Relaxed structures from a DFT study of these cases:
- Sn on Ga's site near the interface of amorphous Al2O3 on amorphous InGa3Zn2O8
- Sn on Ga's site with added H near the interface of amorphous Al2O3 on amorphous InGa3Zn2O8

They can include metastable forms and reference structures, such as a clean host or a free molecule. Learned potentials proposed many of the starting structures, and made any amorphous part.

A periodic cell (Al52Ga29HIn10O158SnZn20, charge +1, net moment 1 μB), relaxed in HSE06:
271
Lattice="11 0 0 0 11 0 0 0 25.3497" pbc="T T T"
Ga 8.37 3.935 0.222
O 7.871 9.372 0.223
O 0.28 9.912 0.28
In 2.531 3.909 0.404
Zn 7.536 0.311 0.688
Zn 3.595 0.695 0.668
O 5.619 7.202 0.706
Ga 5.546 5.245 0.935
Ga 9.587 9.091 0.926
Ga 3.442 7.341 0.973
O 3.691 5.475 1.121
O 8.951 5.491 1.14
O 5.8 3.19 1.198
In 10.977 6.199 1.219
O 1.517 7.724 1.173
O 8.979 2.86 1.606
O 0.35 1.009 1.739
O 2.977 2.316 1.669
Zn 10.927 2.895 1.655
O 3.281 10.143 1.747
Zn 1.443 9.697 1.887
O 8.985 10.546 2.146
O 6.285 0.353 2.183
O 0.744 4.498 2.331
O 9.882 7.801 2.326
Ga 6.047 2.094 2.608
O 3.941 7.835 2.735
O 6.001 5.514 2.769
Zn 8.312 6.417 2.761
Ga 10.297 0.393 3.125
O 7.258 8.007 3.096
Zn 8.663 3.673 3.278
Ga 5.622 7.293 3.282
Ga 2.821 2.021 3.446
Ga 3.855 9.901 3.452
In 7.294 10.013 3.461
O 0.374 9.846 3.593
O 4.653 2.541 3.849
Zn 4.777 4.573 3.875
O 0.963 6.747 3.899
O 7.271 2.431 3.953
Ga 10.716 8.087 3.958
O 2.861 0.368 4.148
Ga 1.264 4.842 4.061
O 10 1.823 4.294
O 8.698 5.24 4.304
Zn 2.825 7.145 4.268
O 5.425 9.788 4.386
O 1.751 2.967 4.557
O 3.111 5.213 4.644
O 2.965 8.922 5.005
O 8.603 10.665 4.972
O 5.149 7.228 5.114
Zn 1.599 10.323 5.114
Ga 8.309 1.512 5.224
Ga 5.489 2.454 5.547
O 5.913 4.26 5.606
O 10.056 8.021 5.645
Zn 10.7 2.925 5.836
O 0.529 4.71 5.808
Ga 4.628 8.859 5.935
O 6.658 1.185 6.163
In 7.814 4.977 6.196
Zn 4.833 5.859 6.366
O 8.758 2.865 6.51
In 2.447 3.852 6.472
Zn 10.753 6.331 6.585
O 4.041 2.423 6.711
In 9.104 9.554 6.702
O 0.606 10.271 6.724
O 4.549 10.441 6.984
O 7.087 9.162 7.236
O 0.945 2.483 7.429
Ga 6.316 10.814 7.385
O 9.177 5.745 7.478
O 6.313 6.007 7.648
O 1.298 7.03 7.574
Zn 1.492 0.629 7.723
O 3.654 5.057 7.679
O 4.231 8.044 7.724
Ga 0.853 8.742 7.817
O 8.812 0.244 8.095
Ga 4.409 1.894 8.421
In 8.001 2.208 8.478
O 10.096 8.841 8.486
Zn 2.933 6.687 8.624
Ga 3.859 9.764 8.639
O 6.09 1.151 8.718
In 6.167 7.818 8.747
O 3.111 0.703 8.853
Ga 5.403 4.814 8.902
O 2.064 9.422 8.973
O 7.085 3.982 9.07
Ga 0.332 2.724 9.188
Zn 8.784 5.071 9.204
O 9.62 3.205 9.546
O 4.428 3.276 9.631
O 5.451 9.677 9.64
O 0.225 0.859 9.674
O 1.546 3.941 9.848
Ga 9.56 10.947 9.794
O 4.739 6.293 9.876
Ga 9.458 7.918 9.926
O 7.721 7.374 10.045
Zn 1.883 10.986 10.329
O 10.003 6.236 10.432
Zn 6.241 0.257 10.566
O 8.19 1.008 10.585
Ga 3.013 3.269 10.8
O 2.222 6.818 10.824
O 9.785 9.481 10.998
In 0.69 5.355 11.228
O 2.958 9.807 11.376
O 2.382 1.685 11.489
Ga 4.092 6.251 11.616
In 9.147 2.564 11.707
Zn 7.97 6.242 11.689
Ga 2.213 8.309 11.996
O 5.29 1.032 12.095
O 10.978 3.501 12.106
O 3.418 4.542 12.074
O 8.22 4.411 12.194
O 5.94 6.22 12.333
Zn 3.616 0.208 12.527
O 10.264 1.031 12.842
Ga 1.033 1.535 12.805
H 6.031 5.37 12.8
Ga 9.868 9.141 12.849
O 8.452 7.861 12.908
O 3.602 7.502 12.99
O 0.614 8.321 13.02
O 0.595 5.644 13.31
Sn 6.54 8.452 13.314
O 1.936 0.059 13.538
Ga 6.196 1.802 13.465
O 8.03 2.1 13.688
O 5.992 3.661 13.662
Zn 4.089 4.08 13.797
Al 0.153 4.048 13.885
Al 7.857 4.04 13.887
O 6.691 10.348 13.892
O 1.386 2.78 14.054
Al 0.675 7.051 14.3
O 9.693 10.014 14.45
Ga 9.446 0.941 14.624
O 9.539 4.01 14.634
O 7.494 5.597 14.8
Al 3.741 7.494 14.849
O 4.219 5.702 15.023
O 5.773 7.643 15.051
O 3.39 9.307 15.098
O 5.545 1.443 15.221
O 2.096 6.801 15.247
Al 2.03 10.488 15.171
O 10.315 7.292 15.345
O 3.312 3.446 15.548
Al 6.518 10.973 15.508
Al 5.884 5.798 15.647
Al 1.502 2.513 15.836
Al 8.751 6.512 15.764
O 10.578 1.917 15.899
O 0.841 4.305 15.857
Al 2.54 5.136 15.867
O 8.149 0.391 16.026
Al 9.97 9.012 15.966
O 0.697 9.671 16.049
O 2.339 0.966 16.071
O 8.287 8.248 16.101
Al 4.807 2.749 16.243
Al 9.868 3.58 16.409
O 5.856 4.162 16.525
O 5.758 9.799 16.532
Al 4.091 9.357 16.746
Al 6.644 8.246 16.77
O 9.041 5.202 16.948
O 8.166 2.896 16.996
O 4.086 7.635 16.98
O 6.748 6.418 17.163
Al 7.387 4.439 17.387
Al 8.075 1.255 17.569
O 2.64 5.317 17.607
O 2.947 10.204 17.649
O 4.377 1.979 17.719
O 1.633 2.596 17.78
Al 1.195 9.644 17.784
Al 2.763 1.037 17.94
O 10.278 9.15 18.12
O 10.424 3.503 18.21
Al 2.929 6.984 18.15
O 1.479 7.976 18.231
O 6.616 0.628 18.337
Al 1.28 4.358 18.37
O 9.477 0.87 18.547
O 6.929 8.553 18.494
O 0.996 0.242 18.589
Al 0.035 1.84 18.558
O 0.216 5.757 18.602
Al 9.561 5.093 18.966
Al 7.343 6.854 18.958
Al 10.843 7.461 18.969
O 7.596 4.822 19.096
O 9.089 6.894 19.082
Al 5.22 1.563 19.248
Al 6.467 10.068 19.443
Al 9.571 10.284 19.364
O 4.793 9.376 19.629
O 3.479 0.935 19.695
O 3.557 6.81 19.766
O 6.065 2.925 20.143
O 1.985 4.271 20.08
O 6.05 6.458 20.106
O 8.076 10.123 20.228
O 0.592 1.927 20.26
Al 1.094 0.178 20.487
Al 6.231 4.716 20.543
O 5.818 0.478 20.637
Al 4.997 7.857 20.62
O 2.18 9.747 20.591
O 9.876 4.726 20.683
O 0.275 7.513 20.686
Al 3.853 10.46 20.688
Al 3.042 5.52 20.83
O 10.55 10.35 20.786
Al 1.415 3.057 21.26
O 4.463 4.614 21.395
Al 6.679 1.831 21.494
Al 0.14 5.843 21.544
Al 1.812 8.168 21.538
O 6.35 8.661 21.538
O 1.899 6.277 21.928
O 3.689 8.229 21.871
Al 7.72 9.608 21.89
O 8.351 2.37 21.975
O 7.277 4.896 22.037
Al 8.962 4.235 22.15
O 1.112 0.424 22.278
O 2.784 2.468 22.267
O 0.513 4.011 22.396
O 4.007 10.944 22.482
Al 10.728 10.201 22.599
Al 4.232 3.403 22.667
O 9.197 9.078 22.718
O 7.21 0.13 22.846
O 5.718 2.465 22.849
O 9.876 6.047 22.777
Al 2.581 0.841 23.048
O 0.909 8.848 23.04
Al 6.659 5.788 23.443
O 5.095 6.426 23.411
Al 8.546 1.394 23.467
Al 9.336 7.495 23.544
Al 4.297 7.941 23.474
Al 5.476 10.831 23.509
O 10.041 0.498 23.873
O 9.33 3.776 23.942
O 7.663 7.135 24.021
Al 0.094 3.985 24.067
O 5.481 9.164 24.116
O 4.122 3.501 24.424
O 2.971 8.048 24.631
O 2.158 0.568 24.697
Al 5.774 2.6 24.769
O 6.702 4.605 24.827
Al 1.135 8.411 24.78
O 5.182 0.872 24.899
O 7.592 1.925 24.868
O 0.98 5.167 25.005
O 10.347 7.722 24.986
Al 6.659 8.208 25.049
O 0.57 2.612 25.07
Al 0.45 0.769 25.223

A periodic cell (Al52Ga29HIn10O158SnZn20), relaxed in HSE06:
271
Lattice="11 0 0 0 11 0 0 0 25.3497" pbc="T T T"
Ga 8.377 3.942 0.229
O 7.877 9.371 0.227
O 0.285 9.914 0.282
In 2.534 3.905 0.406
Zn 7.553 0.316 0.695
Zn 3.606 0.69 0.671
O 5.63 7.197 0.723
Ga 5.546 5.24 0.941
Ga 9.591 9.088 0.93
Ga 3.441 7.338 0.975
O 3.692 5.474 1.117
O 8.957 5.494 1.149
O 5.801 3.185 1.199
In 10.982 6.199 1.23
O 1.518 7.726 1.174
O 8.978 2.86 1.608
O 0.348 1.007 1.745
O 2.98 2.311 1.668
Zn 10.925 2.892 1.659
O 3.28 10.136 1.743
Zn 1.441 9.698 1.895
O 8.987 10.546 2.146
O 6.285 0.345 2.175
O 0.75 4.492 2.327
O 9.881 7.8 2.329
Ga 6.041 2.085 2.61
O 3.936 7.828 2.734
O 5.995 5.503 2.775
Zn 8.313 6.4 2.78
Ga 10.293 0.391 3.137
O 7.26 7.996 3.099
Zn 8.667 3.642 3.3
Ga 5.62 7.285 3.279
Ga 2.818 2.014 3.446
Ga 3.848 9.887 3.451
In 7.291 10.004 3.459
O 0.371 9.842 3.598
O 4.648 2.526 3.851
Zn 4.78 4.562 3.894
O 0.96 6.741 3.881
O 7.266 2.408 3.954
Ga 10.713 8.08 3.965
O 2.85 0.357 4.139
Ga 1.261 4.833 4.062
O 9.982 1.826 4.296
O 8.679 5.216 4.318
Zn 2.821 7.136 4.273
O 5.423 9.769 4.371
O 1.747 2.961 4.551
O 3.104 5.207 4.641
O 2.965 8.915 4.999
O 8.608 10.65 4.965
O 5.142 7.212 5.107
Zn 1.601 10.317 5.127
Ga 8.287 1.488 5.239
Ga 5.469 2.425 5.559
O 5.893 4.233 5.615
O 10.028 7.995 5.637
O 0.51 4.701 5.798
Zn 10.661 2.929 5.853
Ga 4.636 8.848 5.935
O 6.632 1.145 6.156
In 7.786 4.96 6.218
Zn 4.799 5.857 6.371
O 8.732 2.837 6.52
In 2.421 3.838 6.481
Zn 10.723 6.31 6.607
O 4.013 2.409 6.709
In 9.072 9.526 6.704
O 0.573 10.254 6.712
O 4.532 10.437 6.963
O 7.052 9.131 7.209
O 0.913 2.474 7.42
Ga 6.297 10.791 7.425
O 9.164 5.691 7.492
O 1.297 7.021 7.531
O 6.29 5.996 7.635
Zn 1.434 0.61 7.74
O 3.625 5.049 7.677
O 4.213 8.031 7.712
Ga 0.819 8.719 7.806
O 8.757 0.216 8.105
Ga 4.379 1.886 8.422
In 7.982 2.209 8.505
O 10.062 8.793 8.464
Ga 3.827 9.755 8.608
O 6.067 1.163 8.718
Zn 2.9 6.676 8.651
O 3.083 0.688 8.838
In 6.146 7.796 8.758
Ga 5.38 4.807 8.904
O 2.032 9.415 8.95
O 7.059 3.983 9.069
Ga 0.303 2.725 9.185
Zn 8.729 5.117 9.267
O 0.201 0.846 9.636
O 9.596 3.203 9.554
O 4.402 3.269 9.629
O 5.455 9.696 9.562
O 1.536 3.923 9.825
Ga 9.529 10.945 9.802
O 4.717 6.294 9.86
Ga 9.441 7.895 9.941
O 7.716 7.285 10.027
Zn 1.857 10.976 10.324
O 10.052 6.233 10.381
Zn 6.21 0.252 10.566
O 8.17 1.015 10.591
Ga 2.987 3.249 10.801
O 2.213 6.8 10.765
O 9.774 9.476 10.974
In 0.694 5.35 11.217
O 2.943 9.79 11.348
O 2.359 1.658 11.47
Ga 4.109 6.195 11.627
In 9.146 2.577 11.717
Zn 7.83 6.306 11.835
Ga 2.212 8.277 11.95
O 5.273 1.004 12.092
O 10.988 3.508 12.093
O 3.364 4.507 12.084
O 8.232 4.426 12.2
O 5.876 5.925 12.296
Zn 3.609 0.178 12.513
H 5.993 4.982 12.519
O 10.278 1.037 12.818
Ga 1.039 1.53 12.811
Ga 9.856 9.107 12.837
O 8.422 7.919 12.91
O 3.566 7.453 12.956
O 0.625 8.317 12.99
Sn 6.427 8.741 13.13
O 0.628 5.644 13.303
O 1.945 0.059 13.542
Ga 6.257 1.617 13.524
O 6.014 3.527 13.634
O 8.084 2.096 13.716
Zn 4.153 4.048 13.783
Al 7.847 4.01 13.884
Al 0.159 4.054 13.864
O 6.742 10.608 13.966
O 1.382 2.782 14.057
Al 0.708 7.058 14.28
O 9.714 10.035 14.42
Ga 9.458 0.952 14.622
O 9.557 4.027 14.627
O 7.507 5.574 14.796
Al 3.782 7.496 14.799
O 4.226 5.697 14.993
O 5.769 7.677 15.034
O 3.388 9.305 15.085
O 2.12 6.82 15.245
Al 2.033 10.492 15.176
O 5.574 1.486 15.33
O 10.331 7.31 15.303
Al 6.561 0.049 15.642
O 3.311 3.455 15.553
Al 5.896 5.848 15.592
Al 8.765 6.528 15.72
Al 1.516 2.527 15.838
O 10.594 1.933 15.911
O 0.854 4.317 15.878
Al 2.564 5.153 15.855
Al 9.97 9.027 15.909
O 8.227 0.387 16.102
O 2.343 0.973 16.077
O 8.315 8.259 16.103
O 0.69 9.686 16.061
Al 4.812 2.797 16.272
Al 9.898 3.613 16.398
O 5.855 4.21 16.516
O 5.754 9.816 16.54
Al 6.639 8.251 16.708
Al 4.092 9.352 16.726
O 9.074 5.239 16.936
O 8.183 2.938 16.99
O 4.108 7.644 17.007
O 6.777 6.433 17.14
Al 7.399 4.495 17.347
Al 8.123 1.311 17.596
O 2.652 5.331 17.604
O 2.959 10.209 17.648
O 4.367 2.03 17.752
O 1.643 2.606 17.791
Al 1.196 9.653 17.794
Al 2.773 1.047 17.942
O 10.438 3.525 18.213
Al 2.944 6.996 18.152
O 1.494 7.985 18.24
O 10.309 9.17 18.179
O 6.63 0.664 18.308
Al 1.287 4.377 18.355
O 6.931 8.578 18.45
O 1.012 0.257 18.601
O 9.489 0.907 18.609
Al 0.055 1.862 18.567
O 0.228 5.777 18.622
Al 7.353 6.888 18.92
Al 9.566 5.114 18.958
Al 10.85 7.486 18.977
O 7.607 4.84 19.074
O 9.096 6.914 19.092
Al 5.226 1.593 19.253
Al 6.482 10.1 19.381
Al 9.575 10.297 19.387
O 3.497 0.934 19.704
O 4.834 9.39 19.666
O 3.569 6.827 19.776
O 6.077 2.955 20.143
O 1.996 4.283 20.078
O 6.071 6.484 20.088
O 8.065 10.095 20.225
O 0.607 1.939 20.273
Al 1.098 0.189 20.497
Al 6.259 4.745 20.52
O 5.86 0.509 20.622
Al 5.018 7.864 20.639
O 2.184 9.754 20.598
O 9.878 4.737 20.682
O 0.279 7.531 20.698
Al 3.856 10.462 20.692
Al 3.05 5.531 20.825
O 10.546 10.379 20.812
Al 1.43 3.075 21.261
O 4.476 4.637 21.397
Al 6.688 1.863 21.487
Al 0.142 5.856 21.534
Al 1.819 8.172 21.543
O 6.349 8.618 21.628
O 1.902 6.281 21.927
O 3.693 8.234 21.881
Al 7.714 9.596 21.893
O 8.36 2.376 21.985
O 7.287 4.911 22.034
Al 8.975 4.251 22.155
O 1.13 0.428 22.29
O 2.799 2.483 22.27
O 0.515 4.015 22.398
O 4.025 10.953 22.48
Al 10.736 10.207 22.61
Al 4.245 3.424 22.667
O 9.201 9.08 22.723
O 5.73 2.483 22.85
O 9.882 6.056 22.774
O 7.218 0.118 22.858
O 0.917 8.853 23.048
Al 2.599 0.853 23.052
Al 6.665 5.792 23.446
O 5.097 6.424 23.438
Al 8.543 1.38 23.465
Al 9.339 7.498 23.547
Al 4.308 7.944 23.48
Al 5.487 10.825 23.515
O 10.046 0.5 23.88
O 9.335 3.797 23.95
O 7.671 7.131 24.038
Al 0.099 3.991 24.07
O 5.473 9.169 24.153
O 4.128 3.508 24.425
O 2.974 8.043 24.633
O 2.167 0.577 24.7
Al 5.781 2.605 24.768
O 6.706 4.602 24.83
Al 1.139 8.41 24.784
O 5.183 0.88 24.892
O 7.599 1.923 24.868
O 0.986 5.17 25.009
O 10.352 7.723 24.989
O 0.571 2.615 25.073
Al 6.662 8.205 25.062
Al 0.458 0.771 25.227

A periodic cell (Al52Ga29HIn10O158SnZn20), relaxed in HSE06:
271
Lattice="11 0 0 0 11 0 0 0 25.3497" pbc="T T T"
Ga 8.407 3.941 0.211
O 7.919 9.387 0.211
O 0.329 9.934 0.285
In 2.568 3.926 0.382
Zn 7.6 0.334 0.664
Zn 3.638 0.687 0.66
O 5.653 7.205 0.663
Ga 5.581 5.25 0.922
Ga 9.638 9.11 0.911
Ga 3.493 7.36 0.965
O 3.728 5.488 1.099
O 9 5.505 1.089
O 5.838 3.199 1.182
In 0.019 6.22 1.176
O 1.566 7.742 1.156
O 3.011 2.322 1.624
O 9.028 2.862 1.58
Zn 10.973 2.917 1.651
O 3.342 10.121 1.722
O 0.391 1.033 1.769
Zn 1.495 9.724 1.895
O 6.326 0.365 2.128
O 9.051 10.575 2.117
O 0.787 4.536 2.289
O 9.93 7.808 2.288
Ga 6.08 2.096 2.594
O 6.037 5.516 2.749
Zn 8.361 6.39 2.734
O 4.005 7.83 2.724
O 7.318 8.004 3.015
Ga 10.327 0.416 3.167
Zn 8.728 3.589 3.299
Ga 5.688 7.296 3.274
Ga 2.845 2.032 3.401
Ga 3.937 9.893 3.433
In 7.357 10.018 3.382
O 0.426 9.865 3.588
O 4.67 2.548 3.809
O 7.295 2.41 3.939
Zn 4.807 4.574 3.855
O 1.03 6.794 3.879
Ga 10.761 8.11 3.915
Ga 1.304 4.884 4.018
O 2.931 0.377 4.087
O 9.969 1.869 4.315
O 8.706 5.201 4.265
Zn 2.884 7.193 4.287
O 5.527 9.797 4.326
O 1.786 3.011 4.484
O 3.15 5.257 4.628
O 8.643 10.67 4.913
O 3.135 8.945 5.002
O 5.291 7.235 5.105
Zn 1.738 10.303 5.102
Ga 8.257 1.49 5.282
Ga 5.44 2.411 5.534
O 9.973 7.966 5.53
O 5.87 4.228 5.592
O 0.511 4.742 5.736
Zn 10.609 3.004 5.844
Ga 4.873 8.908 5.946
O 6.594 1.145 6.124
In 7.762 4.963 6.129
Zn 4.788 5.891 6.319
In 2.411 3.868 6.425
Zn 10.72 6.358 6.521
O 8.677 2.88 6.557
In 8.949 9.426 6.587
O 0.693 10.3 6.633
O 3.976 2.437 6.675
O 4.634 10.493 6.982
O 6.923 9.035 7.065
O 0.903 2.547 7.357
O 9.132 5.741 7.382
O 1.191 7.114 7.532
Ga 6.432 10.83 7.524
Zn 1.456 0.688 7.634
O 3.571 5.119 7.625
O 6.26 5.928 7.635
O 4.269 8.043 7.696
Ga 0.732 8.828 7.837
O 8.403 0.222 7.949
Ga 4.335 1.878 8.378
O 9.987 9.147 8.361
Zn 2.842 6.802 8.541
In 7.935 2.309 8.602
Ga 3.863 9.771 8.553
O 6.037 1.294 8.746
O 3.057 0.671 8.791
Ga 5.222 4.827 8.841
In 6.164 7.756 8.758
O 2.086 9.335 8.941
Ga 0.242 2.707 9.109
Zn 8.923 5.31 9.185
O 0.151 0.812 9.412
O 6.954 4.119 9.382
O 9.577 3.298 9.5
O 5.567 9.741 9.484
Ga 9.539 10.694 9.472
O 4.279 3.292 9.561
O 1.433 3.902 9.846
O 4.621 6.3 9.85
O 7.518 7.041 10.21
Zn 1.799 10.937 10.236
O 8.245 0.936 10.446
Zn 6.289 0.278 10.536
O 9.999 6.283 10.508
Ga 2.902 3.224 10.777
O 2.124 6.794 10.846
O 9.806 9.462 10.89
Ga 9.024 7.756 11.027
Zn 7.094 5.168 11.091
In 0.596 5.287 11.255
O 2.953 9.807 11.292
O 2.389 1.597 11.431
Ga 3.866 6.187 11.552
In 9.224 2.293 11.736
Ga 2.208 8.335 11.976
O 5.411 0.909 12.142
O 3.259 4.458 12.083
O 10.969 3.353 12.158
O 8.238 4.118 12.173
O 5.616 5.679 12.301
Zn 3.688 0.158 12.448
O 10.501 0.585 12.434
Ga 1.106 1.404 12.791
O 8.71 8.299 12.821
Ga 10.135 9.702 12.791
H 5.948 6.377 12.873
O 3.601 7.484 12.933
O 0.669 8.425 13.042
Sn 6.64 8.761 13.209
O 0.512 5.605 13.314
O 2.087 0.007 13.563
Ga 6.364 1.469 13.629
Zn 4.502 4.211 13.562
O 8.272 1.866 13.758
O 6.171 3.343 13.791
Al 0.144 3.981 13.917
Al 7.889 3.963 13.89
O 1.221 2.588 14.125
O 6.774 10.555 14.146
Al 0.685 7.066 14.241
O 9.799 10.173 14.595
O 9.533 3.937 14.68
O 7.522 5.574 14.766
Al 3.803 7.471 14.774
O 4.285 5.666 14.95
Ga 9.374 0.932 15.01
O 5.818 7.644 15.071
O 3.451 9.253 15.131
O 2.139 6.758 15.152
Al 2.115 10.449 15.202
O 10.36 7.282 15.341
O 5.558 1.425 15.409
O 3.293 3.427 15.53
Al 5.919 5.84 15.649
Al 8.787 6.506 15.73
Al 6.502 0.018 15.826
O 0.845 4.276 15.818
Al 2.584 5.107 15.794
Al 1.596 2.514 15.865
Al 10.035 8.992 15.965
O 2.365 0.937 16.109
O 10.568 1.895 16.128
O 8.341 8.243 16.096
O 0.782 9.608 16.069
O 8.155 0.34 16.315
Al 4.791 2.795 16.265
Al 9.905 3.607 16.458
O 5.854 4.206 16.55
O 5.748 9.733 16.653
Al 6.694 8.218 16.761
Al 4.098 9.258 16.795
O 9.077 5.218 16.95
O 4.104 7.547 17.015
O 8.171 2.918 17.069
O 6.817 6.406 17.177
Al 7.397 4.48 17.392
O 2.636 5.289 17.558
O 2.983 10.179 17.672
Al 8.069 1.329 17.762
O 4.362 2.04 17.774
O 1.663 2.599 17.791
Al 1.238 9.627 17.803
Al 2.789 1.024 17.95
O 10.318 9.155 18.148
O 10.462 3.535 18.246
Al 2.932 6.928 18.155
O 1.512 7.961 18.266
O 6.572 0.63 18.371
Al 1.31 4.353 18.377
Al 0.062 1.842 18.517
O 6.978 8.537 18.509
O 1.014 0.235 18.582
O 0.259 5.765 18.636
O 9.49 0.921 18.677
Al 9.599 5.1 18.983
Al 7.386 6.853 18.976
Al 10.875 7.466 18.995
O 7.632 4.827 19.113
O 9.128 6.894 19.116
Al 5.201 1.564 19.28
Al 9.607 10.291 19.382
Al 6.476 10.03 19.472
O 4.799 9.356 19.622
O 3.479 0.912 19.72
O 3.583 6.782 19.769
O 2.029 4.267 20.083
O 6.081 6.451 20.114
O 0.633 1.93 20.239
O 6.104 2.909 20.154
O 8.101 10.148 20.23
Al 1.124 0.188 20.478
Al 6.269 4.706 20.54
Al 5.017 7.84 20.605
O 2.192 9.739 20.596
O 5.817 0.464 20.665
O 9.908 4.728 20.701
O 0.296 7.511 20.717
Al 3.869 10.43 20.701
Al 3.075 5.509 20.844
O 10.585 10.349 20.801
Al 1.456 3.044 21.249
O 4.502 4.603 21.392
Al 6.712 1.806 21.5
Al 1.837 8.168 21.543
O 6.386 8.685 21.49
Al 0.178 5.834 21.558
O 1.937 6.278 21.939
O 3.722 8.242 21.86
Al 7.756 9.621 21.887
O 8.385 2.369 21.957
O 7.312 4.894 22.036
Al 8.986 4.218 22.142
O 1.141 0.445 22.274
O 2.826 2.465 22.265
O 0.565 4.005 22.387
O 4.023 10.929 22.494
Al 10.767 10.216 22.602
Al 4.273 3.396 22.66
O 9.231 9.086 22.716
O 7.249 0.147 22.838
O 5.755 2.458 22.848
O 9.924 6.035 22.804
Al 2.61 0.843 23.049
O 0.953 8.869 23.044
Al 6.696 5.8 23.432
O 5.136 6.442 23.364
Al 8.599 1.427 23.464
Al 9.381 7.5 23.535
Al 4.342 7.956 23.461
Al 5.509 10.846 23.494
O 10.076 0.509 23.882
O 9.366 3.739 23.921
O 7.703 7.149 24.002
Al 0.128 3.986 24.052
O 5.539 9.175 24.09
O 4.165 3.518 24.412
O 3.022 8.068 24.619
O 2.188 0.575 24.698
Al 5.806 2.606 24.763
O 6.741 4.618 24.813
Al 1.19 8.438 24.779
O 5.21 0.881 24.882
O 7.624 1.942 24.854
O 1.02 5.176 24.971
O 10.397 7.749 24.968
Al 6.707 8.223 25.038
O 0.603 2.622 25.068
Al 0.489 0.785 25.241
